Relaxed structures: I-4 InPS4(100) on C2/m Ga2O3(100)

1 cell of InPS4(100) on 3 of Ga2O3(100), with [010] along [001]; the film is strained by +3.0% and +0.7% in the plane and −0.9% along its normal. The learned potential PET-MAD placed the film on the substrate, for up to three pairs of terminations. DFT then relaxed up to 6 Å on each side of the interface, with the rest of the substrate held and the rest of the film rigid, and the same atoms of each slab alone.

The interface (48 Ga, 7 In, 72 O, 7 P and 28 S atoms), relaxed in r2SCAN+rVV10:
162
Lattice="0 5.807 0 -9.119 0 0 0 0 57.6" pbc="T T F"
O -7.601 1.219 6.977
O -4.562 1.219 6.977
O -1.522 1.219 6.977
O -7.599 4.522 6.995
O -4.56 4.522 6.995
O -1.52 4.522 6.995
Ga -6.081 5.777 7.254
Ga -3.042 5.777 7.254
Ga -0.002 5.777 7.254
Ga -7.6 2.866 7.855
Ga -4.56 2.866 7.855
Ga -1.52 2.866 7.855
O -6.08 2.854 8.917
O -3.04 2.854 8.917
O -0.001 2.854 8.917
O -6.079 5.8 9.145
O -3.04 5.8 9.145
O 0 5.8 9.145
Ga -7.599 5.769 10.159
Ga -4.559 5.769 10.159
Ga -1.52 5.769 10.159
Ga -6.081 2.958 10.865
Ga -3.042 2.958 10.865
Ga -0.002 2.958 10.865
O -7.601 4.153 11
O -4.561 4.153 11
O -1.522 4.153 11
O -7.6 1.573 11.07
O -4.561 1.573 11.07
O -1.521 1.573 11.07
O -6.079 2.749 12.889
O -3.04 2.749 12.889
O 0 2.749 12.889
O -6.079 0.141 12.977
O -3.04 0.141 12.977
O 0 0.141 12.977
Ga -7.599 1.353 13.057
Ga -4.559 1.353 13.057
Ga -1.52 1.353 13.057
Ga -6.079 4.341 13.864
Ga -3.04 4.341 13.864
Ga 0 4.341 13.864
O -7.599 4.299 14.903
O -4.559 4.299 14.903
O -1.52 4.299 14.903
O -7.599 1.485 14.987
O -4.559 1.485 14.987
O -1.52 1.485 14.987
Ga -6.079 1.442 16.026
Ga -3.04 1.442 16.026
Ga 0 1.442 16.026
Ga -7.599 4.431 16.834
Ga -4.559 4.431 16.834
Ga -1.52 4.431 16.834
O -6.079 5.643 16.914
O -3.04 5.643 16.914
O 0 5.643 16.914
O -6.079 3.035 17.002
O -3.04 3.035 17.002
O 0 3.035 17.002
O -7.599 4.206 18.83
O -4.559 4.206 18.83
O -1.52 4.206 18.83
O -7.599 1.599 18.918
O -4.559 1.599 18.918
O -1.52 1.599 18.918
Ga -6.079 2.811 18.998
Ga -3.04 2.811 18.998
Ga 0 2.811 18.998
Ga -7.599 5.799 19.806
Ga -4.559 5.799 19.806
Ga -1.52 5.799 19.806
O -6.079 5.756 20.845
O -3.04 5.756 20.845
O 0 5.756 20.845
O -6.079 2.943 20.929
O -3.04 2.943 20.929
O 0 2.943 20.929
Ga -7.599 2.9 21.967
Ga -4.559 2.9 21.967
Ga -1.52 2.9 21.967
Ga -6.079 0.081 22.775
Ga -3.04 0.081 22.775
Ga 0 0.081 22.775
O -7.599 1.293 22.855
O -4.559 1.293 22.855
O -1.52 1.293 22.855
O -7.599 4.492 22.943
O -4.559 4.492 22.943
O -1.52 4.492 22.943
O -6.077 3.087 24.821
O -3.039 3.082 24.84
O -0.004 3.083 24.843
O -6.077 5.664 24.759
O -3.038 5.668 24.768
O -0.004 5.667 24.768
Ga -7.599 4.279 24.952
Ga -4.558 4.281 24.954
Ga -1.522 4.281 24.955
Ga -6.074 1.472 25.658
Ga -3.031 1.47 25.695
Ga -0.013 1.469 25.693
O -7.59 1.445 26.676
O -4.565 1.441 26.691
O -1.522 1.445 26.728
O -7.59 4.383 26.896
O -4.566 4.382 26.901
O -1.526 4.383 26.902
Ga -9.117 4.37 27.94
Ga -6.079 4.375 27.966
Ga -3.046 4.371 27.96
Ga -7.591 1.469 28.557
Ga -4.561 1.461 28.58
Ga -1.524 1.461 28.646
O -9.104 0.221 28.794
O -6.083 0.212 28.849
O -3.058 0.202 28.841
O -9.097 2.73 28.823
O -6.08 2.725 28.839
O -3.053 2.726 28.833
S -8.9 4.723 31.379
S -1.729 1.604 31.531
P -0.962 0.083 32.566
In -9.035 2.999 33.123
S -2.276 4.47 33.418
S -4.7 1.538 33.972
S -9.04 0.825 34.195
S -6.875 3.996 34.24
P -5.767 2.685 35.315
In -3.523 5.615 35.328
S -6.765 1.336 36.506
S -4.569 3.761 36.611
S -0.093 4.426 36.833
S -2.26 1.102 37.062
In -8.073 2.656 38.171
P -1.185 5.559 38.157
S -2.292 4.228 39.244
S -0.095 0.862 39.49
S -4.658 1.524 39.628
S -6.819 4.005 39.854
P -5.745 2.656 40.95
In -3.513 5.56 40.963
S -6.851 1.324 42.036
S -4.655 3.766 42.282
S -0.099 4.427 42.421
S -2.26 1.102 42.646
P -1.185 5.559 43.742
In -8.073 2.656 43.756
S -2.292 4.228 44.829
S -0.095 0.862 45.075
S -4.658 1.524 45.213
S -6.822 3.989 45.434
P -5.767 2.64 46.546
In -3.529 5.549 46.54
S -6.848 1.296 47.635
S -4.647 3.744 47.868
S -9.036 4.543 47.907
S -2.241 0.959 48.36
In -8.968 2.27 48.698
P -1.131 5.3 49.429
S -2.096 3.947 50.41
S -9.106 0.741 50.616

The strained slab of I-4 InPS4(100) alone (7 In, 7 P and 28 S atoms), relaxed in r2SCAN+rVV10:
42
Lattice="0 5.807 0 -9.119 0 0 0 0 33.6" pbc="T T F"
S -8.97 4.698 7.157
S -1.784 1.574 7.412
P -0.974 0.071 8.403
In -9.073 2.967 8.925
S -2.252 4.447 9.303
S -4.708 1.528 9.814
S -8.958 0.781 9.98
S -6.909 3.974 10.066
P -5.793 2.672 11.145
In -3.534 5.61 11.18
S -6.78 1.327 12.348
S -4.608 3.761 12.445
S -0.102 4.429 12.671
S -2.268 1.105 12.901
In -8.081 2.659 14.01
P -1.193 5.562 13.996
S -2.299 4.23 15.083
S -0.103 0.865 15.329
S -4.666 1.527 15.467
S -6.827 4.008 15.693
P -5.753 2.659 16.788
In -3.521 5.562 16.802
S -6.859 1.327 17.875
S -4.663 3.769 18.121
S -0.106 4.43 18.259
S -2.268 1.105 18.485
In -8.081 2.659 19.594
P -1.193 5.562 19.58
S -2.299 4.23 20.667
S -0.103 0.865 20.913
S -4.666 1.527 21.051
S -6.83 3.992 21.272
P -5.775 2.643 22.385
In -3.537 5.552 22.379
S -6.856 1.299 23.474
S -4.655 3.747 23.706
S -9.044 4.545 23.746
S -2.249 0.962 24.199
In -8.976 2.273 24.537
P -1.139 5.303 25.268
S -2.104 3.95 26.248
S -9.114 0.744 26.455
